Relaxed structures: P-3m1 SrMg2N2(0001) on I-42d CuGaS2(101)

8 cells of SrMg2N2(0001) on 3 of CuGaS2(101), with [1-100] along [11-1]; the film is strained by +3.2% and +0.6% in the plane and −0.9% along its normal. The learned potential PET-MAD placed the film on the substrate, for up to three pairs of terminations. DFT then relaxed up to 6 Å on each side of the interface, with the rest of the substrate held and the rest of the film rigid, and the same atoms of each slab alone.

The interface (30 Cu, 30 Ga, 48 Mg, 48 N, 60 S and 24 Sr atoms), relaxed in r2SCAN+rVV10:
240
Lattice="-2.6528 5.8653 0 -13.2638 -5.8653 0 0 0 56" pbc="T T F"
S -12.258 1.563 7.124
S -6.952 1.563 7.124
S -1.647 1.563 7.124
Cu -13.337 -5.598 7.678
Cu -10.684 0.267 7.678
Cu -5.378 0.267 7.678
Cu -13.569 -3.011 8.33
Cu -8.263 -3.011 8.33
Cu -5.611 2.854 8.33
S -14.495 -0.915 8.63
S -9.19 -0.915 8.63
S -3.884 -0.915 8.63
Ga -13.179 0.956 9.081
Ga -7.873 0.956 9.081
Ga -2.568 0.956 9.081
S -11.903 -3.18 9.787
S -9.251 2.685 9.787
S -3.945 2.685 9.787
Ga -10.619 -1.379 10.376
Ga -5.313 -1.379 10.376
Ga -2.66 4.486 10.376
S -11.946 0.38 10.96
S -6.64 0.38 10.96
S -1.335 0.38 10.96
Cu -13.263 -3.727 11.538
Cu -10.61 2.138 11.538
Cu -5.305 2.138 11.538
S -14.588 -1.967 12.137
S -9.282 -1.967 12.137
S -6.629 3.899 12.137
Cu -13.264 -0.2 12.729
Cu -7.958 -0.2 12.729
Cu -2.653 -0.2 12.729
S -11.937 -4.301 13.318
S -9.285 1.565 13.318
S -3.979 1.565 13.318
Ga -10.611 -2.533 13.911
Ga -7.958 3.332 13.911
Ga -2.653 3.332 13.911
S -11.94 -0.767 14.503
S -6.634 -0.767 14.503
S -3.982 5.098 14.503
Ga -13.264 -4.866 15.094
Ga -10.611 0.999 15.094
Ga -5.306 0.999 15.094
S -9.285 -3.099 15.688
S -6.632 2.767 15.688
S -1.326 2.767 15.688
Cu -13.264 -1.333 16.277
Cu -7.958 -1.333 16.277
Cu -5.306 4.532 16.277
S -14.588 0.433 16.869
S -9.282 0.433 16.869
S -3.977 0.433 16.869
Cu -10.611 -3.666 17.46
Cu -7.958 2.199 17.46
Cu -2.653 2.199 17.46
S -11.937 -1.901 18.05
S -6.632 -1.901 18.05
S -3.979 3.964 18.05
Ga -10.611 -0.134 18.643
Ga -5.306 -0.134 18.643
Ga -2.653 5.732 18.643
S -11.94 1.633 19.235
S -6.634 1.633 19.235
S -1.329 1.633 19.235
Ga -13.264 -2.466 19.826
Ga -7.958 -2.466 19.826
Ga -5.306 3.399 19.826
S -14.59 -0.699 20.42
S -9.285 -0.699 20.42
S -3.979 -0.699 20.42
Cu -13.264 1.066 21.009
Cu -7.958 1.066 21.009
Cu -2.653 1.066 21.009
S -11.935 -3.033 21.601
S -9.282 2.832 21.601
S -3.977 2.832 21.601
Cu -10.611 -1.267 22.192
Cu -5.306 -1.267 22.192
Cu -2.653 4.599 22.192
S -11.937 0.499 22.782
S -6.632 0.499 22.782
S -1.326 0.499 22.782
Ga -13.264 -3.599 23.375
Ga -10.611 2.266 23.375
Ga -5.306 2.266 23.375
S -14.593 -1.833 23.967
S -9.287 -1.833 23.967
S -6.634 4.032 23.967
Ga -7.989 -0.044 24.513
Ga -13.26 -0.07 24.573
Ga -2.623 -0.065 24.574
S -3.97 1.691 25.149
S -11.954 -4.197 25.179
S -9.325 1.694 25.159
Cu -5.373 -2.369 25.683
Cu -10.62 -2.439 25.758
Cu -2.621 3.436 25.769
S -11.925 -0.655 26.341
S -6.67 -0.582 26.258
S -3.928 5.233 26.324
Cu -5.273 1.13 26.948
Cu -10.69 1.174 26.938
Cu -13.122 -4.8 27.107
S -6.671 2.87 27.372
S -1.299 2.811 27.522
S -9.359 -2.979 27.587
Ga -8.108 -1.12 27.942
Ga -2.737 -1.194 27.981
Ga -13.218 -1.322 28.131
S -4.006 0.513 28.738
S -9.362 0.644 28.723
S -14.443 0.463 28.892
Ga -7.937 2.448 29.244
Ga -2.56 2.2 29.395
S -6.663 -1.597 29.584
Ga -10.261 -3.77 29.688
S -4.106 3.949 29.694
S -11.884 -1.989 29.869
Mg -10.8 0.054 30.947
N -1.803 2.08 31.069
N -9.292 -4.066 31.245
Mg -13.016 -3.984 31.377
Mg -1.819 -0.026 31.446
Mg -5.614 2.796 31.38
Mg -8.166 -2.309 31.452
Mg -14.755 -1.678 31.523
Mg -5.268 -0.922 31.654
Mg -8.103 1.172 31.762
N -9.289 -0.504 32.284
N -3.269 -1.245 32.426
N -15.808 -0.023 32.413
N -6.086 0.999 32.375
N -6.37 -2.752 32.522
N -13.025 -2.189 32.674
Sr -10.745 -2.219 33.642
Sr -13.708 -0.129 33.919
Sr -4.118 0.625 34.027
Sr -10.303 1.377 33.973
Sr -7.373 -0.84 34.075
Sr -7.029 2.894 34.103
Sr -3.801 4.383 34.089
Sr -13.971 -3.832 34.163
N -11.583 -0.288 35.736
N -11.932 -3.996 35.777
N -8.59 -2.516 35.763
N -14.918 -1.796 35.789
N -5.269 -1.017 35.807
N -1.977 0.399 35.794
N -8.276 1.151 35.795
N -4.939 2.621 35.809
Mg -9.832 -4.205 36.282
Mg -6.51 -2.78 36.34
Mg -12.756 -2.014 36.278
Mg -9.517 -0.593 36.302
Mg -13.09 -5.725 36.358
Mg -3.194 -1.292 36.372
Mg -6.174 0.902 36.357
Mg -2.866 2.371 36.361
Mg -11.917 -3.97 37.972
Mg -8.601 -2.504 37.972
Mg -14.902 -1.771 37.972
Mg -5.285 -1.038 37.972
Mg -11.586 -0.304 37.972
Mg -1.97 0.429 37.972
Mg -8.27 1.162 37.972
Mg -4.954 2.628 37.972
N -13.133 -5.692 38.533
N -9.817 -4.226 38.533
N -6.501 -2.759 38.533
N -12.801 -2.026 38.533
N -3.185 -1.293 38.533
N -9.485 -0.56 38.533
N -6.169 0.907 38.533
N -2.853 2.373 38.533
Sr -14.018 -3.732 40.298
Sr -10.702 -2.266 40.298
Sr -7.386 -0.8 40.298
Sr -13.687 -0.067 40.298
Sr -4.07 0.667 40.298
Sr -10.371 1.4 40.298
Sr -7.055 2.866 40.298
Sr -3.739 4.332 40.298
N -11.917 -3.973 42.058
N -8.601 -2.506 42.058
N -14.902 -1.773 42.058
N -5.285 -1.04 42.058
N -11.586 -0.307 42.058
N -1.969 0.426 42.058
N -8.27 1.159 42.058
N -4.954 2.626 42.058
Mg -13.133 -5.695 42.62
Mg -9.817 -4.228 42.62
Mg -6.501 -2.762 42.62
Mg -12.801 -2.029 42.62
Mg -3.185 -1.296 42.62
Mg -9.485 -0.562 42.62
Mg -6.169 0.904 42.62
Mg -2.853 2.37 42.62
Mg -11.917 -3.97 44.249
Mg -8.601 -2.504 44.249
Mg -14.902 -1.771 44.249
Mg -5.285 -1.038 44.249
Mg -11.586 -0.304 44.249
Mg -1.97 0.429 44.249
Mg -8.27 1.162 44.249
Mg -4.954 2.628 44.249
N -13.13 -5.688 44.799
N -9.814 -4.222 44.799
N -6.498 -2.755 44.799
N -12.798 -2.022 44.799
N -3.182 -1.289 44.799
N -9.482 -0.556 44.799
N -6.166 0.91 44.799
N -2.85 2.377 44.799
Sr -14.014 -3.71 46.569
Sr -10.698 -2.244 46.569
Sr -7.382 -0.778 46.569
Sr -13.683 -0.044 46.569
Sr -4.066 0.689 46.569
Sr -10.367 1.422 46.569
Sr -7.051 2.888 46.569
Sr -3.735 4.355 46.569
N -11.923 -3.948 48.324
N -8.607 -2.482 48.324
N -14.907 -1.749 48.324
N -5.291 -1.016 48.324
N -11.591 -0.282 48.324
N -1.975 0.451 48.324
N -8.275 1.184 48.324
N -4.959 2.65 48.324
Mg -13.141 -5.657 48.896
Mg -9.825 -4.191 48.896
Mg -6.509 -2.724 48.896
Mg -12.809 -1.991 48.896
Mg -3.193 -1.258 48.896
Mg -9.494 -0.525 48.896
Mg -6.178 0.942 48.896
Mg -2.862 2.408 48.896

The strained slab of P-3m1 SrMg2N2(0001) alone (48 Mg, 48 N and 24 Sr atoms), relaxed in r2SCAN+rVV10:
120
Lattice="-2.6528 5.8653 0 -13.2638 -5.8653 0 0 0 30.24" pbc="T T F"
Mg -11.92 -4.042 6.522
Mg -8.605 -2.575 6.522
Mg -14.904 -1.843 6.522
Mg -5.288 -1.11 6.522
Mg -11.589 -0.377 6.522
Mg -1.972 0.357 6.522
Mg -8.272 1.09 6.522
Mg -4.957 2.556 6.522
N -13.138 -5.749 7.102
N -9.822 -4.282 7.102
N -6.506 -2.816 7.102
N -12.806 -2.083 7.102
N -3.19 -1.35 7.102
N -9.49 -0.616 7.102
N -6.174 0.849 7.102
N -2.858 2.316 7.102
Sr -14.023 -3.78 8.844
Sr -10.707 -2.312 8.844
Sr -7.391 -0.846 8.845
Sr -13.691 -0.113 8.844
Sr -4.075 0.619 8.844
Sr -10.376 1.354 8.842
Sr -7.06 2.819 8.845
Sr -3.744 4.285 8.843
N -11.928 -4.001 10.604
N -8.611 -2.535 10.604
N -14.912 -1.802 10.604
N -5.295 -1.069 10.604
N -11.596 -0.336 10.604
N -1.98 0.398 10.604
N -8.28 1.131 10.604
N -4.964 2.597 10.604
Mg -13.143 -5.72 11.164
Mg -9.827 -4.254 11.164
Mg -6.511 -2.788 11.164
Mg -12.811 -2.054 11.164
Mg -3.195 -1.321 11.164
Mg -9.496 -0.587 11.164
Mg -6.179 0.879 11.164
Mg -2.864 2.345 11.164
Mg -11.928 -3.99 12.797
Mg -8.612 -2.524 12.797
Mg -14.913 -1.791 12.797
Mg -5.296 -1.057 12.797
Mg -11.597 -0.324 12.797
Mg -1.98 0.409 12.797
Mg -8.281 1.142 12.797
Mg -4.965 2.608 12.797
N -13.144 -5.712 13.357
N -9.828 -4.245 13.357
N -6.512 -2.779 13.357
N -12.812 -2.046 13.357
N -3.196 -1.313 13.357
N -9.496 -0.58 13.357
N -6.18 0.887 13.357
N -2.864 2.353 13.357
Sr -14.029 -3.752 15.122
Sr -10.713 -2.286 15.122
Sr -7.397 -0.82 15.122
Sr -13.698 -0.087 15.122
Sr -4.081 0.647 15.122
Sr -10.382 1.38 15.122
Sr -7.066 2.846 15.122
Sr -3.75 4.312 15.122
N -11.928 -3.993 16.883
N -8.612 -2.526 16.883
N -14.913 -1.793 16.883
N -5.296 -1.06 16.883
N -11.597 -0.327 16.883
N -1.98 0.406 16.883
N -8.281 1.14 16.883
N -4.965 2.606 16.883
Mg -13.144 -5.715 17.445
Mg -9.828 -4.248 17.445
Mg -6.512 -2.782 17.445
Mg -12.812 -2.049 17.445
Mg -3.196 -1.315 17.445
Mg -9.496 -0.582 17.445
Mg -6.18 0.884 17.445
Mg -2.864 2.35 17.445
Mg -11.928 -3.99 19.073
Mg -8.612 -2.524 19.073
Mg -14.913 -1.791 19.073
Mg -5.296 -1.057 19.073
Mg -11.597 -0.324 19.073
Mg -1.98 0.409 19.073
Mg -8.281 1.142 19.073
Mg -4.965 2.608 19.073
N -13.141 -5.708 19.623
N -9.825 -4.242 19.623
N -6.509 -2.775 19.623
N -12.809 -2.042 19.623
N -3.193 -1.309 19.623
N -9.493 -0.576 19.623
N -6.177 0.891 19.623
N -2.861 2.357 19.623
Sr -14.025 -3.73 21.393
Sr -10.709 -2.264 21.393
Sr -7.393 -0.798 21.393
Sr -13.694 -0.064 21.393
Sr -4.077 0.669 21.393
Sr -10.378 1.402 21.393
Sr -7.062 2.868 21.393
Sr -3.746 4.335 21.393
N -11.934 -3.968 23.148
N -8.618 -2.502 23.148
N -14.918 -1.769 23.148
N -5.302 -1.036 23.148
N -11.602 -0.302 23.148
N -1.986 0.431 23.148
N -8.286 1.164 23.148
N -4.97 2.63 23.148
Mg -13.152 -5.677 23.721
Mg -9.836 -4.21 23.721
Mg -6.52 -2.744 23.721
Mg -12.82 -2.011 23.721
Mg -3.204 -1.278 23.721
Mg -9.505 -0.545 23.721
Mg -6.189 0.922 23.721
Mg -2.873 2.388 23.721

The interface (30 Cu, 30 Ga, 48 Mg, 48 N, 60 S and 24 Sr atoms), relaxed in r2SCAN+rVV10:
240
Lattice="-2.6528 5.8653 0 -13.2638 -5.8653 0 0 0 56" pbc="T T F"
S -14.59 -0.834 7.137
S -9.284 -0.834 7.137
S -3.979 -0.834 7.137
S -11.998 -3.13 8.124
S -9.345 2.735 8.124
S -4.04 2.735 8.124
Ga -13.644 0.771 8.262
Ga -8.339 0.771 8.262
Ga -3.034 0.771 8.262
Ga -10.619 -1.472 8.816
Ga -5.313 -1.472 8.816
Ga -2.661 4.394 8.816
S -11.863 0.371 9.545
S -6.557 0.371 9.545
S -1.252 0.371 9.545
Cu -13.165 -3.69 10.005
Cu -10.512 2.175 10.005
Cu -5.207 2.175 10.005
S -14.603 -1.992 10.646
S -9.297 -1.992 10.646
S -6.644 3.873 10.646
Cu -13.297 -0.219 11.227
Cu -7.991 -0.219 11.227
Cu -2.686 -0.22 11.227
S -11.937 -4.296 11.839
S -9.284 1.569 11.839
S -3.979 1.569 11.839
Ga -10.611 -2.533 12.428
Ga -7.958 3.332 12.428
Ga -2.653 3.332 12.428
S -11.94 -0.767 13.02
S -6.634 -0.767 13.02
S -3.982 5.098 13.02
Ga -13.264 -4.866 13.611
Ga -10.611 0.999 13.611
Ga -5.306 0.999 13.611
S -9.285 -3.099 14.205
S -6.632 2.767 14.205
S -1.326 2.767 14.205
Cu -13.264 -1.333 14.794
Cu -7.958 -1.333 14.794
Cu -5.306 4.532 14.794
S -14.588 0.433 15.386
S -9.282 0.433 15.386
S -3.977 0.433 15.386
Cu -10.611 -3.666 15.977
Cu -7.958 2.199 15.977
Cu -2.653 2.199 15.977
S -11.937 -1.901 16.567
S -6.632 -1.901 16.567
S -3.979 3.964 16.567
Ga -10.611 -0.134 17.16
Ga -5.306 -0.134 17.16
Ga -2.653 5.732 17.16
S -11.94 1.633 17.752
S -6.634 1.633 17.752
S -1.329 1.633 17.752
Ga -13.264 -2.466 18.343
Ga -7.958 -2.466 18.343
Ga -5.306 3.399 18.343
S -14.59 -0.699 18.937
S -9.285 -0.699 18.937
S -3.979 -0.699 18.937
Cu -13.264 1.066 19.526
Cu -7.958 1.066 19.526
Cu -2.653 1.066 19.526
S -11.935 -3.033 20.118
S -9.282 2.832 20.118
S -3.977 2.832 20.118
Cu -10.611 -1.267 20.709
Cu -5.306 -1.267 20.709
Cu -2.653 4.599 20.709
S -11.937 0.499 21.299
S -6.632 0.499 21.299
S -1.326 0.499 21.299
Ga -13.264 -3.599 21.892
Ga -10.611 2.266 21.892
Ga -5.306 2.266 21.892
S -14.593 -1.833 22.484
S -9.287 -1.833 22.484
S -6.634 4.032 22.484
Ga -13.264 -0.067 23.075
Ga -7.958 -0.067 23.075
Ga -2.653 -0.067 23.075
S -11.937 -4.165 23.669
S -9.285 1.701 23.669
S -3.979 1.701 23.669
Cu -10.611 -2.4 24.258
Cu -7.958 3.466 24.258
Cu -2.653 3.466 24.258
S -3.957 5.225 24.842
S -6.634 -0.651 24.857
S -11.916 -0.616 24.854
Cu -13.268 -4.73 25.43
Cu -5.288 1.099 25.444
Cu -10.6 1.156 25.491
S -9.34 -2.961 26.047
S -14.563 -2.939 25.979
S -6.61 2.885 25.976
Ga -13.275 -1.173 26.602
Ga -7.963 -1.249 26.621
Ga -5.247 4.595 26.631
S -3.861 0.549 27.13
S -11.929 -5.264 27.189
S -9.225 0.555 27.237
Ga -7.824 2.294 27.812
Ga -2.523 2.315 27.799
Ga -10.639 -3.492 27.881
S -6.597 -1.828 28.409
S -12.094 -1.736 28.505
Cu -5.45 0.067 28.549
S -3.966 3.978 28.46
Cu -0.24 0.054 28.612
Cu -10.919 0.172 28.588
S -6.497 1.766 29.533
S -9.314 -3.99 29.588
S -1.471 1.606 29.617
Cu -13.552 -1.655 30.233
Cu -7.677 -2.219 30.301
Cu -4.644 2.984 30.483
Mg -7.05 3.301 31.503
Mg -6.683 -0.163 31.602
Mg -12.855 0.491 31.608
Mg -3.143 0.881 31.562
Mg -2.926 4.71 31.645
Mg -13.168 -3.761 31.654
Mg -10.136 -1.95 31.662
Mg -9.646 1.519 31.728
N -14.1 -1.331 31.978
N -7.93 -2.08 32.142
N -4.648 -0.615 32.217
N -3.97 2.904 32.219
N -11.21 -3.641 32.45
N -10.876 -0.007 32.379
N -1.165 0.624 32.512
N -7.691 1.558 32.52
Sr -2.487 -1.035 33.927
Sr -5.448 1.313 33.931
Sr -12.13 -1.687 33.957
Sr -2.12 2.623 34.017
Sr -12.395 -5.378 34.1
Sr -9.134 -3.888 34.083
Sr -5.852 -2.388 34.098
Sr -8.779 -0.237 34.059
N -13.318 -3.389 35.787
N -9.997 -1.92 35.796
N -6.687 -0.452 35.792
N -12.981 0.281 35.796
N -3.366 1.029 35.768
N -9.682 1.762 35.798
N -6.355 3.228 35.779
N -3.021 4.66 35.789
Mg -11.226 -3.617 36.348
Mg -4.572 -0.678 36.328
Mg -10.89 0.019 36.346
Mg -1.28 0.739 36.327
Mg -7.552 1.498 36.328
Mg -4.25 2.967 36.34
Mg -7.908 -2.167 36.377
Mg -14.195 -1.458 36.358
Mg -13.317 -3.373 37.979
Mg -10.001 -1.907 37.979
Mg -6.685 -0.441 37.979
Mg -12.985 0.292 37.979
Mg -3.369 1.026 37.979
Mg -9.669 1.759 37.979
Mg -6.353 3.225 37.979
Mg -3.037 4.691 37.979
N -11.216 -3.629 38.54
N -7.901 -2.162 38.54
N -14.201 -1.429 38.54
N -4.585 -0.696 38.54
N -10.885 0.037 38.54
N -1.269 0.77 38.54
N -7.569 1.504 38.54
N -4.253 2.97 38.54
Sr -12.433 -5.335 40.305
Sr -9.117 -3.869 40.305
Sr -5.801 -2.402 40.305
Sr -12.102 -1.669 40.305
Sr -2.486 -0.936 40.305
Sr -8.786 -0.203 40.305
Sr -5.47 1.263 40.305
Sr -2.154 2.73 40.305
N -13.317 -3.376 42.065
N -10.001 -1.91 42.065
N -6.685 -0.443 42.065
N -12.985 0.29 42.065
N -3.369 1.023 42.065
N -9.669 1.756 42.065
N -6.353 3.223 42.065
N -3.037 4.689 42.065
Mg -11.216 -3.631 42.627
Mg -7.9 -2.165 42.627
Mg -14.201 -1.432 42.627
Mg -4.584 -0.699 42.627
Mg -10.885 0.034 42.627
Mg -1.268 0.767 42.627
Mg -7.569 1.501 42.627
Mg -4.253 2.967 42.627
Mg -13.317 -3.373 44.256
Mg -10.001 -1.907 44.256
Mg -6.685 -0.441 44.256
Mg -12.985 0.292 44.256
Mg -3.369 1.026 44.256
Mg -9.669 1.759 44.256
Mg -6.353 3.225 44.256
Mg -3.037 4.691 44.256
N -11.213 -3.625 44.806
N -7.897 -2.159 44.806
N -14.198 -1.425 44.806
N -4.582 -0.692 44.806
N -10.882 0.041 44.806
N -1.266 0.774 44.806
N -7.566 1.507 44.806
N -4.25 2.974 44.806
Sr -12.43 -5.313 46.576
Sr -9.114 -3.847 46.576
Sr -5.798 -2.38 46.576
Sr -12.098 -1.647 46.576
Sr -2.482 -0.914 46.576
Sr -8.782 -0.181 46.576
Sr -5.466 1.285 46.576
Sr -2.15 2.752 46.576
N -13.322 -3.352 48.331
N -10.007 -1.885 48.331
N -6.691 -0.419 48.331
N -12.991 0.314 48.331
N -3.375 1.047 48.331
N -9.675 1.781 48.331
N -6.359 3.247 48.331
N -3.043 4.713 48.331
Mg -11.225 -3.594 48.903
Mg -7.909 -2.127 48.903
Mg -14.209 -1.394 48.903
Mg -4.593 -0.661 48.903
Mg -10.893 0.072 48.903
Mg -1.277 0.805 48.903
Mg -7.577 1.538 48.903
Mg -4.261 3.005 48.903
